Relaxed structures: C2/m NbTe2(20-1) on F-43m CdS(110)

4 cells of NbTe2(20-1) on 6 of CdS(110), with [010] along [1-1-2]; the film is strained by +4.3% and −2.4% in the plane and −0.1% along its normal. The learned potential PET-MAD placed the film on the substrate, for up to three pairs of terminations. DFT then relaxed up to 6 Å on each side of the interface, with the rest of the substrate held and the rest of the film rigid, and the same atoms of each slab alone.

The interface (66 Cd, 24 Nb, 66 S and 48 Te atoms), relaxed in r2SCAN+rVV10:
204
Lattice="4.1451 5.862 0 -16.5803 11.7241 0 0 0 48" pbc="T T F"
S -2.065 1.59 6.869
S -10.355 7.452 6.869
S -6.21 7.452 6.869
S -2.065 7.452 6.869
S -14.5 13.314 6.869
S -10.355 13.314 6.869
Cd 0.007 0.443 7.518
Cd -8.283 6.305 7.518
Cd -4.138 6.305 7.518
Cd 0.007 6.305 7.518
Cd -12.428 12.167 7.518
Cd -8.283 12.167 7.518
Cd -2.067 2.964 8.966
Cd 2.078 2.965 8.966
Cd -10.358 8.827 8.966
Cd -6.213 8.827 8.966
Cd -2.067 8.827 8.966
Cd -10.358 14.689 8.966
S -4.14 4.418 9.135
S 0.005 4.418 9.135
S -12.43 10.28 9.135
S -8.285 10.28 9.135
S -4.14 10.28 9.135
S -12.43 16.142 9.135
S -2.069 1.511 11.107
S -10.359 7.373 11.107
S -6.214 7.373 11.107
S -2.069 7.373 11.107
S -14.504 13.235 11.107
S -10.359 13.235 11.107
Cd 0.003 0.048 11.201
Cd -8.287 5.91 11.201
Cd -4.142 5.91 11.201
Cd 0.003 5.91 11.201
Cd -12.432 11.772 11.201
Cd -8.287 11.772 11.201
Cd -2.072 2.931 13.211
Cd 2.072 2.931 13.211
S -4.145 4.396 13.211
S 0 4.396 13.211
Cd -10.363 8.793 13.211
Cd -6.218 8.793 13.211
Cd -2.073 8.793 13.211
S -12.435 10.258 13.211
S -8.29 10.258 13.211
S -4.145 10.258 13.211
Cd -10.363 14.655 13.211
S -12.435 16.121 13.211
Cd 0 0 15.284
S -2.072 1.465 15.284
Cd -8.29 5.862 15.284
Cd -4.145 5.862 15.284
Cd 0 5.862 15.284
S -10.363 7.327 15.284
S -6.218 7.327 15.284
S -2.072 7.327 15.284
Cd -12.435 11.724 15.284
Cd -8.29 11.724 15.284
S -14.508 13.19 15.284
S -10.363 13.19 15.284
Cd -2.072 2.931 17.356
Cd 2.072 2.931 17.356
S -4.145 4.396 17.356
S 0 4.396 17.356
Cd -10.363 8.793 17.356
Cd -6.218 8.793 17.356
Cd -2.073 8.793 17.356
S -12.435 10.258 17.356
S -8.29 10.258 17.356
S -4.145 10.258 17.356
Cd -10.363 14.655 17.356
S -12.435 16.121 17.356
Cd 0 0 19.429
S -2.072 1.465 19.429
Cd -8.29 5.862 19.429
Cd -4.145 5.862 19.429
Cd 0 5.862 19.429
S -10.363 7.327 19.429
S -6.218 7.327 19.429
S -2.072 7.327 19.429
Cd -12.435 11.724 19.429
Cd -8.29 11.724 19.429
S -14.508 13.19 19.429
S -10.363 13.19 19.429
Cd -2.072 2.931 21.501
Cd 2.072 2.931 21.501
S -4.145 4.396 21.501
S 0 4.396 21.501
Cd -10.363 8.793 21.501
Cd -6.218 8.793 21.501
Cd -2.073 8.793 21.501
S -12.435 10.258 21.501
S -8.29 10.258 21.501
S -4.145 10.258 21.501
Cd -10.363 14.655 21.501
S -12.435 16.121 21.501
Cd -8.315 5.897 23.53
Cd -4.153 5.892 23.52
Cd 0.029 5.883 23.53
S -2.061 7.319 23.543
S -2.045 1.478 23.573
S -6.226 7.343 23.592
S -10.382 7.357 23.601
Cd -16.545 11.739 23.561
Cd -12.41 11.726 23.566
Cd -8.291 11.727 23.557
S -14.474 13.215 23.594
S -10.352 13.211 23.581
S -4.123 4.37 25.556
S 0.033 4.396 25.589
Cd -2.062 8.798 25.61
S -8.285 10.203 25.606
S -4.151 10.226 25.569
Cd -2.03 2.928 25.676
Cd -6.212 8.749 25.739
S -12.413 10.273 25.663
Cd -14.451 14.682 25.691
Cd -10.363 14.693 25.666
S -12.406 16.196 25.685
Cd -10.374 8.761 25.757
Cd -4.128 6.179 27.244
Cd -8.219 6.124 27.313
Cd 0.031 6.232 27.258
Cd -8.255 11.997 27.328
Cd -12.44 12.061 27.42
Cd 0.041 0.395 27.471
S -2.072 7.441 27.701
S -10.311 13.283 27.726
S -2.07 1.619 27.806
S -10.298 7.326 27.825
S -14.471 13.403 27.843
S -6.184 7.386 27.86
Te -2.32 4.028 30.671
Te -5.967 4.39 30.713
Te -0.227 6.938 30.706
Te -11.706 8.451 30.693
Te -9.562 11.311 30.673
Te -13.211 11.701 30.745
Te -3.921 7.34 30.776
Te -11.195 14.701 30.774
Te -5.711 10.801 31.145
Te -0.508 0.538 31.152
Te 1.548 3.487 31.192
Te -7.804 7.881 31.194
Nb -2.68 2.093 32.601
Nb -0.627 5.013 32.619
Nb -9.973 9.398 32.612
Nb -7.888 12.348 32.587
Nb -11.29 12.567 32.639
Nb -4.051 5.212 32.657
Nb -7.502 5.473 32.676
Nb -1.954 8.177 32.651
Nb -5.457 8.416 32.699
Nb -13.387 9.646 32.695
Nb -14.748 12.804 32.692
Nb -12.701 15.75 32.739
Te -0.328 2.613 34.078
Te 1.718 5.569 34.107
Te -9.676 7.005 34.07
Te -7.619 9.957 34.087
Te -4.225 3.162 34.557
Te -2.162 6.101 34.552
Te -5.791 6.454 34.587
Te -3.715 9.396 34.581
Te -11.485 10.501 34.561
Te -15.113 10.876 34.619
Te -9.409 13.412 34.554
Te -13.032 13.782 34.604
Te -0.612 0.611 37.313
Te 1.46 3.542 37.313
Te -2.17 3.908 37.348
Te -0.097 6.839 37.348
Te -7.866 7.938 37.313
Te -11.496 8.304 37.348
Te -5.794 10.869 37.313
Te -9.424 11.235 37.348
Te -6.089 4.474 37.838
Te -4.016 7.405 37.838
Te -13.343 11.801 37.838
Te -11.27 14.732 37.838
Nb 1.059 1.627 39.222
Nb 3.132 4.558 39.222
Nb -8.267 6.024 39.222
Nb -6.194 8.955 39.222
Nb -2.362 1.847 39.261
Nb -0.29 4.778 39.261
Nb -3.696 4.981 39.281
Nb -1.623 7.912 39.281
Nb -9.616 9.175 39.261
Nb -13.022 9.378 39.281
Nb -7.543 12.106 39.261
Nb -10.95 12.309 39.281
Te -5.878 6.532 40.692
Te -3.805 9.463 40.692
Te -15.204 10.929 40.692
Te -13.132 13.86 40.692
Te -0.445 2.688 41.175
Te -4.105 3.071 41.205
Te 1.628 5.618 41.175
Te -2.032 6.002 41.205
Te -9.771 7.084 41.175
Te -7.698 10.015 41.175
Te -11.359 10.398 41.205
Te -9.286 13.33 41.205

The strained slab of C2/m NbTe2(20-1) alone (24 Nb and 48 Te atoms), relaxed in r2SCAN+rVV10:
72
Lattice="4.1451 5.862 0 -16.5803 11.7241 0 0 0 24" pbc="T T F"
Te -2.29 3.99 6.706
Te -0.218 6.921 6.706
Te -11.617 8.386 6.706
Te -9.544 11.317 6.706
Te -5.947 4.377 6.786
Te -3.874 7.308 6.786
Te -13.201 11.705 6.786
Te -11.128 14.636 6.786
Te -0.498 0.524 7.226
Te 1.574 3.455 7.226
Te -7.752 7.852 7.226
Te -5.68 10.783 7.226
Nb -2.667 2.058 8.643
Nb -0.595 4.989 8.643
Nb -9.921 9.385 8.643
Nb -7.849 12.316 8.643
Nb -3.985 5.189 8.694
Nb -7.47 5.454 8.74
Nb -1.913 8.12 8.694
Nb -5.397 8.385 8.74
Nb -13.312 9.585 8.694
Nb -11.239 12.517 8.694
Nb -14.724 12.782 8.74
Nb -12.651 15.713 8.74
Te -0.315 2.593 10.125
Te 1.757 5.524 10.125
Te -9.642 6.99 10.125
Te -7.569 9.921 10.125
Te -4.19 3.136 10.604
Te -2.117 6.067 10.604
Te -5.734 6.425 10.628
Te -3.662 9.356 10.628
Te -11.444 10.463 10.604
Te -15.061 10.821 10.628
Te -9.371 13.394 10.604
Te -12.988 13.752 10.628
Te -0.473 0.522 13.372
Te 1.599 3.453 13.372
Te -2.031 3.819 13.407
Te 0.042 6.75 13.407
Te -7.727 7.849 13.372
Te -11.357 8.216 13.407
Te -5.655 10.78 13.372
Te -9.285 11.147 13.407
Te -5.95 4.385 13.896
Te -3.877 7.316 13.896
Te -13.204 11.712 13.896
Te -11.131 14.643 13.896
Nb -2.223 1.759 15.319
Nb -0.151 4.69 15.319
Nb -3.557 4.893 15.34
Nb -8.128 5.935 15.28
Nb -1.484 7.824 15.34
Nb -6.055 8.866 15.28
Nb -9.477 9.086 15.319
Nb -12.883 9.289 15.34
Nb -7.404 12.017 15.319
Nb -10.811 12.22 15.34
Nb -15.382 13.263 15.28
Nb -13.309 16.194 15.28
Te -5.739 6.444 16.75
Te -3.666 9.374 16.75
Te -15.065 10.84 16.75
Te -12.992 13.771 16.75
Te -0.306 2.599 17.234
Te 1.767 5.53 17.234
Te -9.632 6.995 17.234
Te -7.559 9.926 17.234
Te -3.966 2.982 17.264
Te -1.893 5.913 17.264
Te -11.22 10.31 17.264
Te -9.147 13.241 17.264
